Relaxed point defects in In2SiO5 (C2/c)

Each is one defect in a periodic cell, named by the atoms that it adds and removes. Nearby atoms may have rearranged, and its site needn't be the most stable one. Unless it was free, the lattice is the bulk crystal's, which may come from another functional.

O in place of one In atom (In23O61Si12, charge +1), loosely relaxed in r2SCAN+rVV10:
96
Lattice="-5.2587 0 8.8115 -6.8821 9.82 0.033 -6.8821 -9.82 0.033" pbc="T T T"
In -7.606 -8.131 0.128
In -7.609 -1.607 0.17
In -7.459 4.963 0.182
O -3.034 -0.543 0.646
O -10.034 2.711 0.71
O -10.001 -3.832 0.778
O -7.551 7.095 0.932
O -7.643 0.564 1.049
O -7.585 -5.979 1.062
O -2.53 1.92 1.202
O -6.419 3.443 1.221
O -9.374 5.186 1.244
O -6.552 -3.085 1.274
In -2.765 -2.524 1.35
O -9.434 -1.388 1.296
O -13.404 0.256 1.296
In -9.65 -5.803 1.503
In -9.7 0.733 1.463
Si -3.453 0.664 1.649
O -4.992 -5.435 1.748
O -5.036 0.973 1.71
Si -10.323 3.965 1.673
Si -10.355 -2.627 1.804
O -11.919 -2.2 1.766
Si -6.041 -2.623 2.739
O -4.491 -2.137 2.687
Si -6.036 3.914 2.743
O -11.32 -5.556 2.83
Si -12.944 0.634 2.813
O -11.363 1.045 2.829
In -6.728 0.75 3.049
O -6.916 5.223 3.017
In -6.678 -5.798 3.056
In -13.592 -2.572 3.146
O -2.942 0.357 3.17
O -9.775 3.428 3.188
O -9.919 -3.046 3.307
O -6.97 -1.394 3.255
O -13.835 1.908 3.29
O -8.741 -5.914 3.531
O -8.788 0.528 3.504
O -8.879 7.312 3.468
O -6.307 -3.822 3.811
O -13.302 -0.573 3.836
O -6.391 2.714 3.792
O -9.163 4.592 4.173
O -9.776 5.647 4.187
In -8.793 -8.007 4.349
In -8.801 -1.61 4.363
In -10.354 8.559 4.415
In -10.274 -4.924 4.619
In -10.243 1.47 4.658
O -5.632 0.485 4.997
O -12.665 -2.709 5.117
O -12.61 3.833 5.107
O -10.288 -7.054 5.441
O -10.251 -0.595 5.485
O -5.081 -1.943 5.624
O -12.166 -5.141 5.7
O -9.126 -3.498 5.695
O -16.072 -0.095 5.73
O -12.141 1.35 5.702
In -5.483 2.551 5.767
O -9.412 2.954 5.795
In -12.494 5.809 5.847
In -12.354 -0.767 5.875
O -7.609 -1.07 6.123
Si -6.039 -0.658 6.091
Si -13.097 -3.878 6.173
O -14.586 2.325 6.18
Si -12.992 2.654 6.177
O -7.791 5.661 6.158
O -7.145 2.159 7.079
Si -8.699 -3.903 7.207
O -14.032 -1.003 7.21
Si -15.603 -0.612 7.205
Si -8.712 2.608 7.203
O -14.001 5.537 7.276
In -9.349 -0.748 7.496
In -16.276 2.521 7.514
O -16.518 -1.899 7.641
O -5.558 -0.189 7.568
O -11.295 5.793 7.587
In -9.21 5.788 7.603
O -9.611 -5.162 7.687
O -12.552 -3.455 7.664
O -12.54 3.059 7.676
O -9.571 1.344 7.785
O -11.453 -7.083 7.859
O -11.429 -0.573 7.894
O -9.059 -2.707 8.246
O -15.963 0.545 8.297
O -8.913 3.806 8.275
In -11.475 -4.918 8.73
In -11.466 1.59 8.758
In -11.377 8.289 8.806

O in place of one In atom (In23O61Si12, charge -1), loosely relaxed in r2SCAN+rVV10:
96
Lattice="-5.2587 0 8.8115 -6.8821 9.82 0.033 -6.8821 -9.82 0.033" pbc="T T T"
In -7.584 -8.14 0.117
In -7.608 -1.596 0.155
In -7.481 4.941 0.287
O -3.084 -0.608 0.642
O -10.052 2.713 0.583
O -9.982 -3.821 0.693
O -7.567 -5.995 1.002
O -7.638 0.558 1.037
O -7.645 7.165 1.029
O -6.34 3.347 1.172
O -6.549 -3.061 1.272
In -2.848 -2.609 1.337
O -9.432 -1.374 1.275
O -13.42 0.207 1.259
O -2.508 1.863 1.256
O -9.409 5.112 1.253
In -9.621 -5.803 1.436
In -9.697 0.794 1.47
O -4.999 -5.448 1.665
Si -10.348 -2.637 1.739
O -11.923 -2.235 1.726
Si -3.444 0.596 1.67
O -5.028 0.912 1.736
Si -10.322 3.84 1.75
O -4.475 -2.177 2.712
Si -5.967 3.874 2.674
O -11.252 -5.611 2.804
Si -6.04 -2.644 2.751
Si -12.957 0.54 2.778
O -11.356 0.739 2.835
O -6.854 5.202 2.765
In -6.62 -5.819 3.031
In -13.565 -2.627 3.118
In -6.727 0.755 3.055
O -9.981 3.157 3.128
O -9.899 -3.06 3.245
O -2.927 0.214 3.18
O -6.942 -1.401 3.28
O -13.769 1.877 3.252
O -8.684 -5.957 3.479
O -8.76 0.513 3.508
O -8.878 7.154 3.589
O -6.285 -3.85 3.804
O -13.451 -0.61 3.826
O -6.348 2.731 3.772
O -9.413 5.838 4.101
In -8.765 -8.089 4.285
In -8.83 -1.575 4.325
In -10.222 1.628 4.544
In -10.406 8.443 4.535
In -10.17 -4.954 4.579
O -5.668 0.517 5.027
O -12.622 -2.72 5.07
O -12.631 3.83 5.105
O -10.147 6.234 5.274
O -10.251 -7.12 5.38
O -10.272 -0.589 5.457
O -12.032 -5.131 5.645
O -9.02 -3.486 5.617
O -5.223 -1.908 5.686
O -16.073 -0.14 5.719
O -12.093 1.361 5.669
In -12.344 -0.747 5.814
In -5.462 2.575 5.751
O -9.387 2.998 5.816
In -12.323 5.779 5.846
O -7.693 -0.967 6.125
Si -6.12 -0.607 6.124
O -14.558 2.239 6.126
Si -12.966 -3.887 6.163
Si -12.98 2.635 6.154
O -7.609 5.534 6.232
Si -8.63 -3.911 7.141
O -7.124 2.175 7.091
O -14.015 -1.051 7.167
Si -15.587 -0.638 7.194
Si -8.706 2.604 7.196
O -13.929 5.569 7.27
In -9.225 5.752 7.431
O -9.577 -5.176 7.525
In -9.377 -0.756 7.47
In -16.238 2.496 7.461
O -12.363 -3.418 7.614
O -16.502 -1.914 7.633
O -5.607 -0.191 7.602
O -12.534 3.047 7.652
O -11.42 -7.098 7.819
O -9.526 1.332 7.834
O -11.325 5.901 7.793
O -11.442 -0.548 7.875
O -9.074 -2.747 8.193
O -15.929 0.524 8.27
O -8.925 3.807 8.272
In -11.394 -4.94 8.7
In -11.446 1.567 8.735
In -11.427 8.159 8.739

O in place of one In atom (In23O61Si12, charge -3), loosely relaxed in r2SCAN+rVV10:
96
Lattice="-5.2587 0 8.8115 -6.8821 9.82 0.033 -6.8821 -9.82 0.033" pbc="T T T"
In -7.654 4.87 0.112
In -7.596 -8.181 0.156
In -7.565 -1.627 0.177
O -9.992 -3.805 0.673
O -3.114 -0.533 0.653
O -9.647 2.73 0.838
O -7.575 -5.971 0.943
O -7.564 0.518 1.012
O -7.579 7.125 1.006
O -6.42 -3.064 1.244
O -6.503 3.47 1.203
O -2.538 1.904 1.251
O -9.416 5.201 1.316
In -2.752 -2.496 1.399
O -9.323 -1.428 1.386
O -13.517 0.141 1.359
In -9.698 0.753 1.379
In -9.616 -5.774 1.476
O -4.969 -5.559 1.672
Si -10.341 -2.645 1.749
O -11.9 -2.184 1.699
O -5.002 1.03 1.735
Si -3.421 0.63 1.76
Si -10.27 3.864 1.754
O -11.403 -5.327 2.656
Si -5.982 -2.639 2.746
Si -6.033 3.93 2.688
O -4.426 -2.165 2.751
Si -12.984 0.65 2.809
O -11.412 1.074 2.781
In -6.636 -5.813 3.012
In -6.725 0.726 3.017
In -13.562 -2.519 3.068
O -6.957 -1.419 3.219
O -2.898 0.138 3.212
O -6.976 5.17 3.193
O -10.011 -3.019 3.286
O -13.922 1.9 3.273
O -9.944 3.551 3.332
O -8.643 -5.582 3.363
O -8.791 0.569 3.449
O -8.739 7.128 3.495
O -6.437 2.734 3.717
O -6.225 -3.839 3.794
O -13.258 -0.554 3.874
In -8.83 -1.575 4.284
In -8.78 4.966 4.334
O -10.492 -7.048 4.482
In -10.221 1.629 4.541
In -8.841 -8.2 4.567
In -10.19 -4.923 4.562
In -10.183 8.144 4.61
O -5.794 0.506 4.978
O -12.667 -2.709 5.113
O -12.593 3.813 5.06
O -10.255 -0.55 5.418
O -10.233 5.98 5.426
O -9.065 -3.373 5.597
In -5.341 2.505 5.594
O -12.051 -5.157 5.713
O -5.174 -1.891 5.666
O -12.016 1.382 5.676
O -9.098 3.055 5.671
O -16.059 -0.196 5.776
In -12.292 5.778 5.838
In -12.325 -0.725 5.854
O -7.686 -0.997 6.078
Si -6.109 -0.626 6.095
O -14.512 2.204 6.13
Si -12.987 2.63 6.114
O -7.664 5.502 6.129
Si -12.975 -3.902 6.175
O -10.82 -7.83 7.03
Si -8.689 -3.884 7.1
O -7.008 2.272 7.123
Si -8.593 2.643 7.16
O -13.99 5.514 7.155
O -14 -0.953 7.251
Si -15.607 -0.594 7.301
O -9.694 -5.084 7.403
O -16.494 -1.97 7.549
In -9.319 -0.743 7.456
In -9.352 5.76 7.483
O -5.705 -0.24 7.621
O -9.523 1.386 7.64
O -12.431 3.068 7.591
O -12.519 -3.467 7.669
O -11.38 -0.575 7.872
O -11.419 5.917 7.88
O -8.944 -2.698 8.202
O -8.939 3.818 8.226
O -11.156 -7.218 8.312
O -16.076 0.293 8.532
In -11.316 -5.027 8.66
In -11.411 1.596 8.725
In -11.389 8.203 8.723

O in place of one In atom (In23O61Si12, charge -5), loosely relaxed in r2SCAN+rVV10:
96
Lattice="-5.2587 0 8.8115 -6.8821 9.82 0.033 -6.8821 -9.82 0.033" pbc="T T T"
In -7.441 -8.139 0.097
In -7.804 4.586 0.147
In -7.684 -1.554 0.152
O -3.173 -0.567 0.601
O -9.988 -3.789 0.672
O -7.514 -6.033 0.91
O -9.121 2.957 0.885
O -7.623 0.52 1.056
O -7.718 7.291 1.078
O -2.482 1.871 1.208
O -6.289 3.447 1.172
O -6.67 -2.921 1.304
O -9.501 -1.313 1.295
O -13.395 0.169 1.295
In -9.839 0.964 1.308
O -9.493 5.22 1.269
In -9.552 -5.772 1.443
In -2.904 -2.572 1.358
O -11.444 2.477 1.488
O -4.962 -4.977 1.589
Si -10.428 3.786 1.649
Si -10.378 -2.606 1.734
O -11.976 -2.303 1.723
Si -3.405 0.617 1.692
O -4.985 1.005 1.742
O -11.286 -5.423 2.728
O -4.521 -2.108 2.729
Si -5.95 3.918 2.691
Si -6.082 -2.609 2.762
Si -12.921 0.564 2.801
In -6.49 -5.809 2.884
O -11.319 0.459 3.018
In -6.718 0.757 3.04
In -13.677 -2.525 3.061
O -2.861 0.13 3.145
O -6.964 5.136 3.111
O -9.935 -3.013 3.232
O -13.758 1.903 3.229
O -10.071 3.629 3.309
O -8.562 -5.748 3.354
O -6.954 -1.359 3.36
O -8.75 0.647 3.514
O -8.843 7.036 3.519
O -6.345 2.738 3.746
O -6.281 -3.824 3.809
O -13.534 -0.537 3.874
In -8.86 -1.521 4.283
In -8.83 4.964 4.302
In -8.73 -8.24 4.408
In -10.246 1.709 4.443
In -10.081 -5.004 4.59
In -10.261 8.13 4.572
O -10.36 -7.11 4.817
O -5.704 0.528 5.01
O -12.614 3.812 5.045
O -12.693 -2.693 5.06
O -12.071 -5.132 5.544
O -8.971 -3.387 5.516
O -10.278 -0.639 5.477
O -10.272 5.965 5.5
O -11.968 1.379 5.609
O -5.213 -1.912 5.677
O -16.134 -0.244 5.719
In -5.303 2.512 5.718
O -9.16 3.09 5.674
In -12.364 -0.715 5.785
In -12.336 5.762 5.871
Si -12.968 -3.906 6.118
O -7.68 -0.944 6.125
Si -6.103 -0.607 6.101
O -14.46 2.072 6.072
Si -12.966 2.591 6.059
O -7.673 5.52 6.095
Si -8.674 -3.883 7.039
O -14.053 -1.077 7.141
O -7.117 2.106 7.063
Si -8.64 2.618 7.144
O -9.637 -5.141 7.226
Si -15.626 -0.591 7.233
O -13.989 5.512 7.182
In -9.385 -0.727 7.439
O -12.419 3.008 7.538
In -9.396 5.769 7.504
O -12.456 -3.545 7.615
O -5.592 -0.215 7.591
O -11.426 -7.139 7.662
O -16.522 -1.92 7.657
O -9.616 1.411 7.654
O -11.477 -0.538 7.845
O -11.491 5.862 7.992
O -9.039 -2.717 8.118
O -8.865 3.831 8.207
O -15.926 0.54 8.284
In -11.267 -5.177 8.513
In -11.487 8.086 8.73
In -11.458 1.571 8.761

O in place of one In atom (In23O61Si12, charge -2, atomic moments summing to 0.9 μB), loosely relaxed in r2SCAN+rVV10:
96
Lattice="-5.2587 0 8.8115 -6.8821 9.82 0.033 -6.8821 -9.82 0.033" pbc="T T T"
In -7.665 4.867 0.109
In -7.624 -8.204 0.195
In -7.587 -1.581 0.154
O -3.098 -0.531 0.644
O -9.995 -3.813 0.661
O -9.675 2.743 0.827
O -7.54 -5.99 0.888
O -7.576 0.537 0.994
O -7.582 7.135 1.007
O -6.438 -3.03 1.246
O -2.553 1.914 1.239
O -6.478 3.489 1.181
O -13.476 0.143 1.33
O -9.415 5.206 1.333
In -9.604 -5.762 1.439
In -2.752 -2.496 1.403
O -9.341 -1.418 1.354
In -9.705 0.764 1.36
O -4.978 -5.538 1.699
Si -10.33 -2.648 1.74
O -11.892 -2.202 1.715
Si -3.435 0.631 1.739
O -5.014 1.026 1.714
Si -10.276 3.872 1.763
O -11.37 -5.395 2.688
Si -6.026 3.928 2.675
Si -5.992 -2.631 2.76
O -4.432 -2.179 2.759
Si -12.955 0.634 2.794
O -11.391 1.065 2.772
In -6.637 -5.829 3.033
In -6.738 0.724 2.997
In -13.559 -2.525 3.071
O -6.955 -1.407 3.231
O -2.917 0.175 3.202
O -13.904 1.886 3.222
O -6.956 5.168 3.193
O -9.937 -3.061 3.256
O -9.943 3.545 3.335
O -8.674 -5.756 3.374
O -8.791 0.554 3.441
O -8.738 7.131 3.496
O -6.439 2.726 3.693
O -6.287 -3.837 3.789
O -13.254 -0.557 3.862
In -8.827 -1.592 4.299
In -8.784 4.978 4.32
In -8.823 -8.166 4.495
In -10.198 1.629 4.535
In -10.204 -4.94 4.561
In -10.182 8.142 4.615
O -10.495 -7.038 4.731
O -5.818 0.525 4.994
O -12.641 -2.719 5.103
O -12.616 3.821 5.061
O -10.247 -0.565 5.42
O -10.255 5.969 5.415
O -9.113 -3.421 5.622
In -5.436 2.511 5.597
O -9.024 3.036 5.647
O -5.182 -1.89 5.652
O -11.991 1.393 5.66
O -12.082 -5.175 5.762
In -12.321 -0.719 5.839
O -16.099 -0.171 5.762
In -12.318 5.783 5.839
O -7.677 -1.031 6.106
Si -6.108 -0.629 6.098
O -14.504 2.165 6.098
Si -12.987 2.622 6.105
O -7.681 5.532 6.117
Si -12.989 -3.889 6.179
O -10.701 -7.782 7.126
Si -8.727 -3.912 7.132
O -6.964 2.288 7.149
O -14.005 -0.942 7.21
Si -8.57 2.643 7.151
O -14.025 5.495 7.167
Si -15.609 -0.583 7.27
O -9.742 -5.1 7.492
In -9.326 -0.752 7.454
In -9.369 5.766 7.464
O -16.487 -1.962 7.55
O -5.648 -0.201 7.6
O -9.493 1.385 7.632
O -12.441 3.067 7.582
O -12.549 -3.422 7.672
O -11.382 -0.553 7.864
O -11.438 5.933 7.874
O -8.986 -2.71 8.22
O -8.924 3.824 8.204
O -11.054 -7.318 8.346
O -16.068 0.33 8.486
In -11.407 1.605 8.704
In -11.385 8.177 8.717
In -11.321 -4.836 8.762

O in place of one In atom (In23O61Si12, charge -4, atomic moments summing to 0.9 μB), loosely relaxed in r2SCAN+rVV10:
96
Lattice="-5.2587 0 8.8115 -6.8821 9.82 0.033 -6.8821 -9.82 0.033" pbc="T T T"
In -7.476 -8.123 0.096
In -7.629 -1.614 0.122
In -7.69 4.763 0.153
O -3.14 -0.592 0.615
O -9.986 -3.809 0.668
O -7.528 -5.987 0.898
O -9.484 2.812 0.853
O -7.557 0.493 1.034
O -7.646 7.148 1.009
O -2.489 1.863 1.187
O -6.422 3.439 1.222
O -6.612 -2.959 1.277
O -9.41 -1.382 1.344
O -13.464 0.17 1.302
In -9.691 0.81 1.342
In -9.574 -5.791 1.442
O -4.847 -4.929 1.352
In -2.843 -2.602 1.356
O -9.324 5.147 1.441
Si -10.361 -2.644 1.739
O -11.942 -2.258 1.703
Si -3.387 0.602 1.701
O -4.968 1.018 1.725
Si -10.432 3.827 1.712
O -11.908 2.825 1.788
O -11.318 -5.428 2.703
Si -6.036 -2.628 2.735
O -4.478 -2.133 2.708
Si -5.976 3.901 2.722
Si -12.976 0.603 2.789
O -11.349 0.767 2.849
In -6.551 -5.851 2.903
In -6.677 0.731 3.044
In -13.615 -2.541 3.051
O -2.873 0.131 3.165
O -6.937 5.145 3.187
O -9.98 -3.03 3.261
O -6.929 -1.398 3.341
O -13.894 1.851 3.288
O -10.109 3.613 3.346
O -8.606 -5.732 3.356
O -8.748 0.624 3.457
O -8.79 7.095 3.486
O -6.195 -3.885 3.738
O -6.372 2.712 3.76
O -13.375 -0.577 3.852
In -8.838 -1.537 4.26
In -8.826 4.979 4.257
In -8.776 -8.231 4.483
In -10.224 1.662 4.501
In -10.106 -4.983 4.603
In -10.237 8.143 4.566
O -10.412 -7.092 4.782
O -5.681 0.511 5.005
O -12.682 -2.686 5.078
O -12.7 3.808 5.082
O -10.26 -0.564 5.413
O -10.252 5.987 5.437
O -8.9 -3.345 5.496
O -12.081 -5.136 5.582
O -12.001 1.388 5.632
O -5.215 -1.931 5.663
In -5.319 2.504 5.734
O -9.155 3.082 5.665
In -12.345 -0.713 5.807
O -16.149 -0.22 5.762
In -12.307 5.745 5.837
Si -12.986 -3.902 6.109
O -7.683 -0.918 6.102
Si -6.094 -0.623 6.093
O -14.499 2.052 6.149
Si -13.01 2.591 6.113
O -7.683 5.522 6.079
Si -8.653 -3.879 7.011
O -9.674 -5.107 7.109
O -7.106 2.135 7.062
Si -8.64 2.621 7.137
O -14.038 -0.996 7.189
O -13.97 5.513 7.197
Si -15.633 -0.574 7.275
In -9.349 -0.743 7.44
In -9.355 5.767 7.465
O -12.495 -3.517 7.611
O -16.493 -1.941 7.646
O -5.602 -0.229 7.588
O -9.601 1.394 7.632
O -12.451 3.027 7.591
O -11.424 -7.152 7.67
O -11.424 -0.575 7.83
O -11.429 5.872 7.915
O -9.012 -2.748 8.136
O -8.903 3.818 8.205
In -11.31 -5.172 8.416
O -16.012 0.458 8.415
In -11.423 1.579 8.746
In -11.444 8.116 8.713

Si in place of one O atom (In24O59Si13, charge +2), loosely relaxed in r2SCAN+rVV10:
96
Lattice="-5.2587 0 8.8115 -6.8821 9.82 0.033 -6.8821 -9.82 0.033" pbc="T T T"
In -7.578 4.922 0.122
In -7.642 -1.422 0.175
In -1.108 0.651 0.419
O -7.519 -5.779 0.507
O -9.834 -3.828 0.624
O -2.953 -0.487 0.718
O -10.206 2.691 0.678
O -7.716 0.661 0.98
O -7.617 7.004 0.953
O -6.377 3.498 1.145
O -9.436 5.099 1.247
O -6.571 -2.879 1.287
O -9.493 -1.355 1.259
In -9.644 -5.783 1.382
In -2.76 -2.595 1.412
In -9.789 0.753 1.418
O -2.783 1.968 1.445
O -13.369 -0.316 1.534
O -5.081 -5.397 1.702
Si -10.273 -2.708 1.717
O -11.878 -2.506 1.726
O -5.179 0.803 1.658
Si -10.406 3.892 1.736
Si -3.598 0.631 1.814
Si -5.988 3.938 2.65
O -4.444 -2.221 2.694
O -11.301 -5.498 2.778
Si -6.023 -2.585 2.803
O -11.404 0.991 2.823
Si -12.946 0.529 2.872
In -6.83 0.731 3.018
In -6.618 -5.831 3.102
In -13.55 -2.493 3.063
O -13.906 1.845 3.07
O -6.944 5.151 3.149
O -9.764 -3.089 3.209
O -9.958 3.472 3.242
O -8.672 -5.904 3.325
O -6.958 -1.36 3.309
O -3.106 0.188 3.286
O -8.725 7.124 3.426
O -8.853 0.542 3.46
O -6.371 2.7 3.645
O -6.338 -3.831 3.784
O -13.364 -0.509 4.04
In -8.763 -8.193 4.317
In -8.83 -1.59 4.345
In -8.753 4.933 4.263
In -10.134 -4.893 4.499
In -10.232 1.613 4.591
In -10.157 8.12 4.558
O -12.532 -2.708 4.985
O -5.905 0.576 5.117
O -12.67 3.815 5.1
O -10.204 -7.068 5.345
O -10.189 5.958 5.369
O -5.163 -1.915 5.486
O -10.24 -0.55 5.467
In -5.38 2.566 5.473
O -8.991 3.031 5.592
O -11.963 -5.135 5.681
O -9.155 -3.444 5.674
O -16.043 -0.183 5.683
O -12.05 1.414 5.716
In -12.259 5.787 5.803
In -12.298 -0.744 5.876
O -7.576 5.553 6.049
Si -12.886 -3.849 6.082
Si -6.091 -0.723 6.076
O -7.663 -1.133 6.167
O -14.61 2.247 6.156
Si -13.034 2.636 6.166
Si -8.652 -3.881 7.15
Si -8.548 2.717 7.113
O -6.86 2.701 7.094
O -13.974 -0.893 7.205
Si -15.568 -0.583 7.177
O -13.96 5.592 7.181
In -9.229 5.801 7.388
In -9.582 -7.304 7.468
O -12.417 -3.252 7.534
In -9.335 -0.739 7.454
O -9.588 -5.151 7.617
O -16.39 -1.929 7.601
O -5.553 -0.499 7.595
O -9.319 1.385 7.637
O -12.56 3.076 7.654
O -11.326 5.888 7.805
O -11.363 -0.447 7.916
O -16.038 0.549 8.246
O -8.973 3.855 8.172
Si -12.455 -7.064 8.337
O -9.123 -2.744 8.271
In -11.416 1.628 8.695
In -11.31 7.892 8.701
In -11.174 -4.365 8.784

Si in place of one O atom (In24O59Si13, charge +4), loosely relaxed in r2SCAN+rVV10:
96
Lattice="-5.2587 0 8.8115 -6.8821 9.82 0.033 -6.8821 -9.82 0.033" pbc="T T T"
In -7.62 -8.131 0.125
In -7.601 5.523 0.287
O -9.897 -3.822 0.616
O -3.273 -0.555 0.618
Si -8.261 2.749 0.613
O -7.572 -6.06 1.006
O -7.865 1.204 0.993
O -7.659 7.443 1.09
O -6.438 -3.284 1.248
O -9.304 -1.467 1.247
O -6.94 3.628 1.22
In -9.68 -5.831 1.348
O -13.249 0.344 1.26
O -2.59 1.854 1.252
O -9.453 5.293 1.322
In -2.892 -2.423 1.485
In -9.861 0.475 1.586
O -5.191 1.044 1.593
O -11.773 3.934 1.642
Si -10.321 -2.694 1.713
O -11.865 -2.187 1.74
Si -3.592 0.635 1.666
Si -10.165 3.896 1.736
O -4.596 4.292 2.525
Si -6.049 -2.703 2.726
Si -6.157 3.953 2.716
O -4.508 -2.229 2.809
Si -12.907 0.706 2.802
O -11.331 1.143 2.892
In -6.694 -5.805 3.037
In -13.602 -2.439 3.131
O -7.026 -1.439 3.068
In -6.717 0.691 3.092
O -9.88 -3.116 3.218
O -3.169 0.212 3.187
O -9.663 3.437 3.196
O -7.01 5.258 3.158
O -13.831 1.933 3.303
O -8.806 -5.962 3.365
O -8.793 0.453 3.464
O -8.792 7.194 3.524
O -6.508 2.721 3.692
O -6.363 -3.877 3.818
O -13.229 -0.488 3.848
In -8.89 -8.1 4.135
In -8.836 5.019 4.344
In -10.265 -4.952 4.444
In -8.799 -1.699 4.35
In -10.225 8.221 4.631
In -10.146 1.551 4.673
O -12.668 -2.702 5.091
O -5.884 0.576 5.055
O -10.37 -7.112 5.225
O -12.597 3.807 5.224
O -12.134 -5.181 5.443
O -10.261 -0.601 5.454
O -10.248 6.032 5.481
O -9.165 -3.593 5.677
O -5.168 -1.837 5.669
In -5.552 2.561 5.715
O -9.213 3.112 5.668
In -12.326 -0.767 5.823
O -16.088 -0.065 5.785
In -12.303 5.843 5.838
O -12.012 1.384 6.014
O -14.636 2.231 5.996
Si -12.987 -3.956 6.067
O -7.675 -1.141 6.099
Si -6.136 -0.618 6.128
O -7.681 5.5 6.125
Si -13.09 2.615 6.177
In -9.496 -7.385 7.148
Si -8.643 -3.991 7.166
O -13.96 -1.035 7.191
Si -15.503 -0.523 7.234
O -7.125 2.369 7.16
Si -8.71 2.687 7.153
O -13.918 5.53 7.22
In -9.32 -0.898 7.443
O -9.513 1.297 7.52
In -9.336 5.862 7.473
O -12.416 -3.679 7.568
O -5.708 -0.141 7.623
O -11.445 -7.137 7.749
O -9.43 -5.332 7.694
O -16.413 -1.753 7.774
O -12.915 2.859 7.856
O -11.366 6.172 7.921
O -11.442 -0.793 7.985
O -9.014 -2.823 8.239
O -9.16 3.819 8.23
O -15.695 0.742 8.323
In -11.352 1.222 8.438
In -11.324 -5.116 8.72
In -12.908 -2.064 8.837
In -11.373 8.334 8.752

Si in place of one O atom (In24O59Si13, charge +6), loosely relaxed in r2SCAN+rVV10:
96
Lattice="-5.2587 0 8.8115 -6.8821 9.82 0.033 -6.8821 -9.82 0.033" pbc="T T T"
In -5.889 -4.415 0.072
In -1.222 0.882 0.124
O -7.757 -5.605 0.176
In -7.594 -1.458 0.163
In -7.612 4.929 0.191
O -2.973 -0.462 0.626
O -10.182 -3.954 0.707
O -9.946 2.692 0.677
O -7.688 0.581 1.018
O -7.63 7.057 1.004
O -9.468 -1.46 1.167
O -2.615 1.956 1.227
O -6.324 3.584 1.202
O -13.46 0.041 1.273
O -6.597 -2.942 1.351
In -2.78 -2.537 1.428
In -9.762 0.663 1.401
O -9.482 5.132 1.354
In -9.618 -5.782 1.511
O -5.143 -5.645 1.607
Si -10.359 -2.693 1.736
Si -3.546 0.659 1.731
O -5.111 0.974 1.678
Si -10.408 3.837 1.716
O -11.918 -2.254 1.785
O -4.458 -2.185 2.727
O -11.408 0.989 2.699
Si -6.026 -2.619 2.848
Si -12.957 0.538 2.75
Si -6.011 3.895 2.754
O -11.291 -5.627 3.004
In -6.824 0.673 3.002
In -13.583 -2.583 3.08
O -13.859 1.845 3.144
In -6.471 -5.904 3.232
O -9.772 -3.134 3.191
O -3.045 0.271 3.212
O -10.068 3.427 3.245
O -8.583 -5.971 3.336
O -6.957 5.1 3.325
O -6.948 -1.414 3.404
O -8.864 0.46 3.431
O -8.767 7.093 3.469
O -6.436 2.651 3.716
O -6.261 -3.891 3.827
O -13.287 -0.607 3.865
In -8.912 4.931 4.136
In -8.725 -8.207 4.319
In -8.846 -1.607 4.337
In -9.959 -4.903 4.495
In -10.279 1.539 4.48
In -10.183 8.168 4.557
O -12.476 -2.915 4.971
O -5.816 0.475 4.981
O -12.392 3.813 5.139
In -5.258 2.383 5.396
O -10.149 -7.002 5.512
O -10.275 -0.628 5.451
O -9.039 2.956 5.509
O -10.097 5.937 5.478
O -5.131 -1.938 5.609
O -16.014 -0.154 5.646
O -9.2 -3.475 5.737
O -12.014 1.353 5.684
In -12.323 -0.768 5.817
In -12.246 5.793 5.87
Si -6.116 -0.725 6.033
O -14.457 2.351 6.009
O -7.681 -1.104 6.188
Si -12.863 2.642 6.158
Si -12.743 -3.783 6.264
O -12.318 -5.436 6.414
O -14.283 -4.295 6.678
O -6.899 2.402 7.05
Si -8.648 2.503 6.97
O -13.99 -1.063 7.125
Si -15.554 -0.597 7.142
Si -8.67 -3.936 7.206
O -13.993 5.478 7.204
In -9.426 -0.836 7.443
Si -13.696 -5.713 7.524
O -12.074 -3.086 7.546
O -5.556 -0.244 7.51
In -15.892 2.599 7.489
In -9.395 5.888 7.483
O -16.498 -1.834 7.622
O -9.606 -5.226 7.663
O -9.442 1.349 7.679
O -12.534 3.045 7.69
O -11.409 -0.417 7.899
O -8.521 3.838 7.947
O -11.42 5.954 7.873
O -15.896 0.621 8.172
O -9.127 -2.803 8.319
In -11.46 1.599 8.742
In -11.401 8.054 8.739
